Relaxed structures from a DFT study of these cases:
- Br in place of one Ru atom in the top plane of the stepped Ru(10-15) surface
- Br in place of one Ru atom 2.3 Å below the stepped Ru(10-15) surface
- Br in place of one Ru atom 3.9 Å below the stepped Ru(10-15) surface

They can include metastable forms, forms that only their symmetry keeps from distorting, and reference structures, such as a clean host or a free molecule. Many lattices were held, and may come from another functional. Learned potentials proposed many of the starting structures, and made any amorphous part.

A slab (1 Br and 77 Ru atoms), relaxed in rev-vdW-DF2 with the first 21 atoms held:
78
Lattice="12.5576 0 0 -0.8766 8.0795 0 0 0 23.3" pbc="T T F"
Ru 1.042 0.113 5.5
Ru 0.75 2.806 5.5
Ru 0.458 5.499 5.5
Ru 6.737 2.093 5.634
Ru 6.444 4.787 5.634
Ru 6.152 7.48 5.634
Ru 11.262 1.222 6.303
Ru 10.97 3.915 6.303
Ru 10.678 6.608 6.303
Ru 4.691 0.509 6.437
Ru 4.399 3.202 6.437
Ru 4.107 5.895 6.437
Ru 8.925 2.331 7.106
Ru 8.632 5.024 7.106
Ru 8.34 7.717 7.106
Ru 2.354 1.618 7.24
Ru 2.061 4.311 7.24
Ru 1.769 7.004 7.24
Ru 6.879 0.746 7.909
Ru 6.587 3.439 7.909
Ru 6.295 6.133 7.909
Ru 0.292 0.031 7.946
Ru 0.001 2.724 7.943
Ru -0.291 5.415 7.943
Ru 4.546 1.852 8.671
Ru 4.239 4.549 8.657
Ru 3.96 7.244 8.675
Ru 10.529 1.142 8.793
Ru 10.241 3.836 8.791
Ru 9.945 6.529 8.793
Ru 2.495 0.269 9.492
Ru 2.204 2.966 9.493
Ru 1.911 5.657 9.492
Ru 8.195 2.254 9.612
Ru 7.901 4.943 9.614
Ru 7.609 7.635 9.614
Ru -0.439 6.762 10.248
Ru 0.141 1.377 10.251
Ru -0.136 4.071 10.255
Ru 6.152 0.668 10.44
Ru 5.848 3.37 10.435
Ru 5.564 6.041 10.437
Ru 10.375 2.488 11.092
Ru 10.087 5.18 11.089
Ru 9.786 7.874 11.098
Ru 3.795 1.776 11.224
Ru 3.513 4.468 11.241
Ru 3.215 7.163 11.232
Ru 8.352 0.903 11.897
Ru 8.049 3.602 11.905
Ru 7.768 6.287 11.905
Ru 1.748 0.186 12.02
Ru 1.465 2.879 12.015
Ru 1.172 5.578 12.018
Ru 6.011 2.03 12.689
Ru 5.681 4.704 12.729
Ru 5.441 7.396 12.699
Ru 11.982 1.304 12.812
Ru 11.704 3.999 12.81
Ru 11.402 6.685 12.81
Ru 3.901 0.438 13.511
Ru 3.644 3.128 13.501
Ru 3.347 5.806 13.485
Ru 9.344 5.093 13.628
Ru 9.604 2.419 13.664
Ru 9.007 7.771 13.672
Ru 1.55 1.529 14.241
Ru 1.304 4.226 14.217
Ru 0.968 6.914 14.239
Ru 7.339 3.489 14.341
Ru 7.596 0.856 14.352
Ru 7.036 6.229 14.385
Ru 11.872 2.662 14.955
Ru 11.593 5.334 14.961
Ru 11.278 8.04 14.953
Ru 5.299 1.848 15.091
Ru 4.716 7.418 15.114
Br 5.933 5.857 16.657

A slab (1 Br and 77 Ru atoms), relaxed in rev-vdW-DF2 with the first 21 atoms held:
78
Lattice="12.5576 0 0 -0.8766 8.0795 0 0 0 23.3" pbc="T T F"
Ru 1.042 0.113 5.5
Ru 0.75 2.806 5.5
Ru 0.458 5.499 5.5
Ru 6.737 2.093 5.634
Ru 6.444 4.787 5.634
Ru 6.152 7.48 5.634
Ru 11.262 1.222 6.303
Ru 10.97 3.915 6.303
Ru 10.678 6.608 6.303
Ru 4.691 0.509 6.437
Ru 4.399 3.202 6.437
Ru 4.107 5.895 6.437
Ru 8.925 2.331 7.106
Ru 8.632 5.024 7.106
Ru 8.34 7.717 7.106
Ru 2.354 1.618 7.24
Ru 2.061 4.311 7.24
Ru 1.769 7.004 7.24
Ru 6.879 0.746 7.909
Ru 6.587 3.439 7.909
Ru 6.295 6.133 7.909
Ru 0.292 0.031 7.946
Ru 0.001 2.724 7.943
Ru -0.29 5.414 7.943
Ru 4.545 1.854 8.675
Ru 4.24 4.544 8.657
Ru 3.96 7.246 8.672
Ru 10.528 1.146 8.793
Ru 10.239 3.837 8.794
Ru 9.947 6.53 8.79
Ru 2.495 0.271 9.492
Ru 2.205 2.964 9.491
Ru 1.911 5.655 9.493
Ru 8.192 2.256 9.613
Ru 7.901 4.946 9.615
Ru 7.611 7.638 9.613
Ru 0.14 1.378 10.25
Ru -0.438 6.762 10.25
Ru -0.137 4.072 10.254
Ru 6.152 0.666 10.44
Ru 5.854 3.371 10.439
Ru 5.558 6.04 10.435
Ru 10.368 2.49 11.1
Ru 10.086 5.183 11.089
Ru 9.791 7.877 11.091
Ru 3.8 1.771 11.23
Ru 3.513 4.466 11.241
Ru 3.21 7.158 11.226
Ru 8.35 0.91 11.898
Ru 8.058 3.604 11.909
Ru 7.758 6.287 11.902
Ru 1.748 0.192 12.02
Ru 1.464 2.882 12.017
Ru 1.171 5.578 12.015
Ru 6.024 2.02 12.7
Ru 5.68 4.705 12.731
Ru 5.429 7.385 12.688
Ru 11.983 1.306 12.811
Ru 11.703 4 12.806
Ru 11.401 6.685 12.813
Ru 3.903 0.411 13.514
Ru 3.638 3.121 13.484
Ru 3.353 5.802 13.5
Ru 9.339 5.109 13.632
Ru 9.584 2.42 13.677
Ru 9.026 7.778 13.656
Ru 1.552 1.535 14.237
Ru 1.301 4.229 14.218
Ru 0.966 6.918 14.241
Ru 7.043 6.248 14.339
Ru 7.601 0.792 14.353
Ru 7.329 3.503 14.388
Ru 11.864 2.661 14.952
Ru 11.59 5.336 14.96
Ru 11.285 8.043 14.955
Ru 5.32 1.843 15.116
Ru 4.694 7.405 15.088
Br 6.165 3.631 16.657

A slab (1 Br and 77 Ru atoms), relaxed in rev-vdW-DF2 with the first 21 atoms held:
78
Lattice="12.5576 0 0 -0.8766 8.0795 0 0 0 23.3" pbc="T T F"
Ru 1.042 0.113 5.5
Ru 0.75 2.806 5.5
Ru 0.458 5.499 5.5
Ru 6.737 2.093 5.634
Ru 6.444 4.787 5.634
Ru 6.152 7.48 5.634
Ru 11.262 1.222 6.303
Ru 10.97 3.915 6.303
Ru 10.678 6.608 6.303
Ru 4.691 0.509 6.437
Ru 4.399 3.202 6.437
Ru 4.107 5.895 6.437
Ru 8.925 2.331 7.106
Ru 8.632 5.024 7.106
Ru 8.34 7.717 7.106
Ru 2.354 1.618 7.24
Ru 2.061 4.311 7.24
Ru 1.769 7.004 7.24
Ru 6.879 0.746 7.909
Ru 6.587 3.439 7.909
Ru 6.295 6.133 7.909
Ru 0.293 0.032 7.949
Ru -0.288 5.416 7.95
Ru 0.001 2.724 7.951
Ru 4.533 1.854 8.655
Ru 4.24 4.55 8.657
Ru 3.947 7.237 8.657
Ru 10.529 1.143 8.792
Ru 10.237 3.837 8.792
Ru 9.945 6.53 8.795
Ru 2.497 0.271 9.492
Ru 2.204 2.963 9.494
Ru 1.92 5.657 9.501
Ru 8.194 2.252 9.613
Ru 7.893 4.952 9.609
Ru 7.604 7.629 9.61
Ru -0.434 6.763 10.248
Ru 0.143 1.376 10.261
Ru -0.151 4.07 10.259
Ru 6.132 0.662 10.419
Ru 5.841 3.363 10.418
Ru 5.565 6.053 10.431
Ru 10.374 2.49 11.083
Ru 10.082 5.183 11.088
Ru 9.79 7.872 11.089
Ru 3.795 1.772 11.239
Ru 3.509 4.466 11.234
Ru 3.215 7.162 11.236
Ru 8.337 0.899 11.888
Ru 8.043 3.603 11.89
Ru 7.72 6.289 11.939
Ru 1.753 0.186 12.014
Ru 1.463 2.885 12.018
Ru 1.173 5.577 12.016
Ru 5.996 2.014 12.692
Ru 5.745 4.732 12.673
Ru 5.456 7.384 12.673
Ru 11.971 1.289 12.825
Ru 11.676 4.009 12.828
Ru 11.409 6.688 12.819
Ru 3.348 5.812 13.511
Ru 3.911 0.441 13.556
Ru 9.63 2.409 13.647
Ru 3.624 3.102 13.552
Ru 9.367 5.087 13.593
Ru 9.069 7.815 13.596
Ru 1.563 1.537 14.224
Ru 1.274 4.226 14.224
Ru 0.995 6.911 14.226
Ru 7.567 0.867 14.327
Ru 7.283 3.469 14.328
Ru 11.873 2.654 14.97
Ru 5.059 4.629 15.046
Ru 11.591 5.354 14.976
Ru 4.766 7.337 15.047
Ru 11.3 8.034 14.971
Ru 5.322 1.938 15.112
Br 5.864 6.085 16.938

A slab (1 Br and 77 Ru atoms), relaxed in rev-vdW-DF2 with the first 21 atoms held:
78
Lattice="12.5576 0 0 -0.8766 8.0795 0 0 0 23.3" pbc="T T F"
Ru 1.042 0.113 5.5
Ru 0.75 2.806 5.5
Ru 0.458 5.499 5.5
Ru 6.737 2.093 5.634
Ru 6.444 4.787 5.634
Ru 6.152 7.48 5.634
Ru 11.262 1.222 6.303
Ru 10.97 3.915 6.303
Ru 10.678 6.608 6.303
Ru 4.691 0.509 6.437
Ru 4.399 3.202 6.437
Ru 4.107 5.895 6.437
Ru 8.925 2.331 7.106
Ru 8.632 5.024 7.106
Ru 8.34 7.717 7.106
Ru 2.354 1.618 7.24
Ru 2.061 4.311 7.24
Ru 1.769 7.004 7.24
Ru 6.879 0.746 7.909
Ru 6.587 3.439 7.909
Ru 6.295 6.133 7.909
Ru 0.291 0.031 7.95
Ru -0.29 5.415 7.95
Ru 0.001 2.724 7.954
Ru 4.533 1.853 8.657
Ru 4.239 4.549 8.655
Ru 3.947 7.238 8.656
Ru 10.531 1.142 8.794
Ru 10.239 3.838 8.794
Ru 9.944 6.529 8.792
Ru 2.494 0.271 9.492
Ru 2.201 2.961 9.493
Ru 1.917 5.656 9.502
Ru 8.19 2.251 9.613
Ru 7.894 4.947 9.612
Ru 7.604 7.635 9.612
Ru 0.142 1.375 10.266
Ru -0.15 4.069 10.265
Ru -0.44 6.763 10.256
Ru 6.133 0.664 10.415
Ru 5.841 3.359 10.411
Ru 5.561 6.052 10.426
Ru 10.373 2.489 11.077
Ru 10.084 5.182 11.08
Ru 9.793 7.874 11.081
Ru 3.793 1.771 11.233
Ru 3.51 4.464 11.226
Ru 3.217 7.162 11.228
Ru 8.341 0.904 11.896
Ru 8.046 3.594 11.896
Ru 7.714 6.287 11.918
Ru 1.755 0.188 12.015
Ru 1.467 2.881 12.025
Ru 1.169 5.574 12.012
Ru 6 2.014 12.695
Ru 5.752 4.74 12.678
Ru 5.464 7.373 12.681
Ru 11.968 1.28 12.843
Ru 11.668 4.015 12.845
Ru 11.405 6.686 12.829
Ru 3.65 3.12 13.547
Ru 3.35 5.807 13.493
Ru 3.919 0.425 13.562
Ru 9.629 2.405 13.643
Ru 9.336 5.056 13.603
Ru 9.037 7.835 13.604
Ru 1.569 1.539 14.222
Ru 1.273 4.22 14.224
Ru 1.005 6.909 14.229
Ru 7.548 0.863 14.335
Ru 7.263 3.47 14.337
Ru 11.884 2.653 14.98
Ru 5.073 4.641 15.033
Ru 11.66 5.347 15.003
Ru 4.774 7.326 15.031
Ru 11.372 8.051 15.001
Ru 5.299 1.93 15.117
Br 9.444 6.47 15.889

A slab (1 Br and 77 Ru atoms), relaxed in rev-vdW-DF2 with the first 21 atoms held:
78
Lattice="12.5576 0 0 -0.8766 8.0795 0 0 0 23.3" pbc="T T F"
Ru 1.042 0.113 5.5
Ru 0.75 2.806 5.5
Ru 0.458 5.499 5.5
Ru 6.737 2.093 5.634
Ru 6.444 4.787 5.634
Ru 6.152 7.48 5.634
Ru 11.262 1.222 6.303
Ru 10.97 3.915 6.303
Ru 10.678 6.608 6.303
Ru 4.691 0.509 6.437
Ru 4.399 3.202 6.437
Ru 4.107 5.895 6.437
Ru 8.925 2.331 7.106
Ru 8.632 5.024 7.106
Ru 8.34 7.717 7.106
Ru 2.354 1.618 7.24
Ru 2.061 4.311 7.24
Ru 1.769 7.004 7.24
Ru 6.879 0.746 7.909
Ru 6.587 3.439 7.909
Ru 6.295 6.133 7.909
Ru 0.289 0.029 7.947
Ru -0.003 2.723 7.947
Ru -0.294 5.416 7.962
Ru 4.539 1.853 8.657
Ru 4.24 4.549 8.659
Ru 3.951 7.24 8.661
Ru 10.539 1.142 8.816
Ru 10.241 3.837 8.797
Ru 9.948 6.529 8.796
Ru 2.493 0.27 9.489
Ru 2.2 2.963 9.489
Ru 1.909 5.656 9.487
Ru 8.185 2.25 9.615
Ru 7.892 4.942 9.604
Ru 7.602 7.639 9.612
Ru 0.147 1.375 10.228
Ru -0.149 4.052 10.267
Ru -0.445 6.778 10.266
Ru 6.157 0.666 10.426
Ru 5.849 3.358 10.421
Ru 5.55 6.05 10.423
Ru 10.363 2.497 11.054
Ru 10.07 5.18 11.082
Ru 9.781 7.861 11.055
Ru 3.792 1.77 11.226
Ru 3.491 4.455 11.224
Ru 3.196 7.166 11.223
Ru 8.372 0.906 11.93
Ru 8.038 3.593 11.904
Ru 7.744 6.29 11.903
Ru 1.773 0.184 12.023
Ru 1.48 2.885 12.022
Ru 1.178 5.576 12.007
Ru 6.004 2.012 12.689
Ru 5.702 4.706 12.682
Ru 5.419 7.393 12.685
Ru 11.688 4.053 12.853
Ru 11.414 6.626 12.851
Br 11.656 1.269 13.423
Ru 3.931 0.416 13.53
Ru 3.641 3.124 13.528
Ru 3.356 5.809 13.519
Ru 9.355 5.103 13.599
Ru 9.505 2.475 13.708
Ru 8.942 7.698 13.711
Ru 1.324 4.219 14.21
Ru 1.031 6.928 14.213
Ru 1.712 1.544 14.254
Ru 7.532 0.811 14.374
Ru 7.221 3.5 14.372
Ru 6.932 6.203 14.37
Ru 11.583 5.345 15.029
Ru 5.299 1.933 15.118
Ru 5.018 4.631 15.123
Ru 4.724 7.317 15.118
Ru 12.043 2.857 15.186
Ru 11.495 7.874 15.181

A slab (1 Br and 77 Ru atoms), relaxed in rev-vdW-DF2 with the first 21 atoms held:
78
Lattice="12.5576 0 0 -0.8766 8.0795 0 0 0 23.3" pbc="T T F"
Ru 1.042 0.113 5.5
Ru 0.75 2.806 5.5
Ru 0.458 5.499 5.5
Ru 6.737 2.093 5.634
Ru 6.444 4.787 5.634
Ru 6.152 7.48 5.634
Ru 11.262 1.222 6.303
Ru 10.97 3.915 6.303
Ru 10.678 6.608 6.303
Ru 4.691 0.509 6.437
Ru 4.399 3.202 6.437
Ru 4.107 5.895 6.437
Ru 8.925 2.331 7.106
Ru 8.632 5.024 7.106
Ru 8.34 7.717 7.106
Ru 2.354 1.618 7.24
Ru 2.061 4.311 7.24
Ru 1.769 7.004 7.24
Ru 6.879 0.746 7.909
Ru 6.587 3.439 7.909
Ru 6.295 6.133 7.909
Ru -0.292 5.417 7.949
Ru 0.287 0.035 7.951
Ru -0.004 2.718 7.951
Ru 4.535 1.854 8.658
Ru 4.239 4.548 8.665
Ru 3.947 7.239 8.665
Ru 10.537 1.143 8.813
Ru 10.236 3.832 8.791
Ru 9.944 6.534 8.79
Ru 2.495 0.271 9.489
Ru 2.203 2.964 9.49
Ru 1.91 5.657 9.492
Ru 8.201 2.25 9.612
Ru 7.895 4.945 9.608
Ru 7.615 7.641 9.61
Ru -0.149 4.064 10.24
Ru -0.442 6.77 10.241
Ru 0.127 1.375 10.254
Ru 6.142 0.666 10.43
Ru 5.844 3.359 10.427
Ru 5.551 6.052 10.427
Ru 10.397 2.467 11.089
Ru 10.051 5.179 11.064
Ru 9.807 7.9 11.088
Ru 3.792 1.773 11.239
Ru 3.489 4.453 11.241
Ru 3.19 7.17 11.239
Ru 8.355 0.906 11.891
Ru 8.05 3.595 11.895
Ru 7.755 6.293 11.895
Ru 1.721 0.186 12.007
Ru 1.428 2.879 12.008
Ru 1.164 5.575 12.023
Ru 6.016 2.013 12.686
Ru 5.724 4.707 12.698
Ru 5.415 7.403 12.692
Ru 11.688 4.033 12.787
Ru 11.403 6.651 12.787
Ru 3.35 5.812 13.536
Ru 3.91 0.425 13.55
Ru 9.683 2.408 13.622
Ru 3.621 3.114 13.551
Ru 9.354 5.104 13.621
Ru 9.098 7.806 13.618
Ru 1.437 1.521 14.118
Ru 1.249 4.222 14.211
Ru 0.957 6.917 14.21
Ru 7.306 3.505 14.348
Ru 7.012 6.226 14.347
Ru 7.567 0.821 14.353
Ru 11.824 2.62 14.909
Ru 11.236 8.065 14.905
Ru 11.573 5.346 14.98
Ru 5.337 1.938 15.1
Ru 5.056 4.632 15.106
Ru 4.758 7.328 15.11
Br 11.046 1.201 16.844

A slab (1 Br and 77 Ru atoms), relaxed in rev-vdW-DF2 with the first 21 atoms held:
78
Lattice="12.5576 0 0 -0.8766 8.0795 0 0 0 23.3" pbc="T T F"
Ru 1.042 0.113 5.5
Ru 0.75 2.806 5.5
Ru 0.458 5.499 5.5
Ru 6.737 2.093 5.634
Ru 6.444 4.787 5.634
Ru 6.152 7.48 5.634
Ru 11.262 1.222 6.303
Ru 10.97 3.915 6.303
Ru 10.678 6.608 6.303
Ru 4.691 0.509 6.437
Ru 4.399 3.202 6.437
Ru 4.107 5.895 6.437
Ru 8.925 2.331 7.106
Ru 8.632 5.024 7.106
Ru 8.34 7.717 7.106
Ru 2.354 1.618 7.24
Ru 2.061 4.311 7.24
Ru 1.769 7.004 7.24
Ru 6.879 0.746 7.909
Ru 6.587 3.439 7.909
Ru 6.295 6.133 7.909
Ru -0.012 2.727 7.95
Ru 0.291 0.029 7.956
Ru -0.304 5.413 7.95
Ru 4.279 4.552 8.609
Ru 4.534 1.86 8.672
Ru 3.951 7.235 8.673
Ru 10.522 1.141 8.798
Ru 10.238 3.833 8.8
Ru 9.94 6.533 8.799
Ru 2.489 0.27 9.492
Ru 2.156 2.919 9.474
Ru 1.856 5.689 9.477
Ru 8.184 2.264 9.626
Ru 7.896 4.944 9.625
Ru 7.604 7.626 9.626
Ru 0.129 1.37 10.259
Ru -0.142 4.072 10.269
Ru -0.451 6.766 10.256
Ru 6.135 0.666 10.45
Ru 5.918 3.331 10.435
Ru 5.616 6.096 10.433
Br 3.421 4.456 11.043
Ru 10.366 2.483 11.098
Ru 10.074 5.182 11.099
Ru 9.781 7.877 11.107
Ru 3.799 1.695 11.263
Ru 3.197 7.243 11.263
Ru 8.335 0.904 11.921
Ru 8.064 3.603 11.926
Ru 7.768 6.287 11.923
Ru 1.75 0.19 12.04
Ru 1.407 2.856 12.064
Ru 1.109 5.594 12.065
Ru 5.998 2.025 12.727
Ru 5.415 7.388 12.727
Ru 11.988 1.313 12.834
Ru 5.729 4.709 12.757
Ru 11.402 6.681 12.835
Ru 11.68 3.995 12.85
Ru 3.931 0.426 13.57
Ru 9.634 2.4 13.657
Ru 3.642 3.086 13.692
Ru 9.34 5.104 13.663
Ru 3.347 5.846 13.684
Ru 9.043 7.799 13.663
Ru 1.553 1.534 14.27
Ru 1.289 4.227 14.26
Ru 0.97 6.915 14.27
Ru 7.569 0.822 14.379
Ru 7.29 3.508 14.388
Ru 6.995 6.213 14.388
Ru 11.874 2.658 15
Ru 11.587 5.347 15.001
Ru 11.257 8.037 14.985
Ru 5.351 1.945 15.162
Ru 5.058 4.635 15.163
Ru 4.767 7.324 15.163
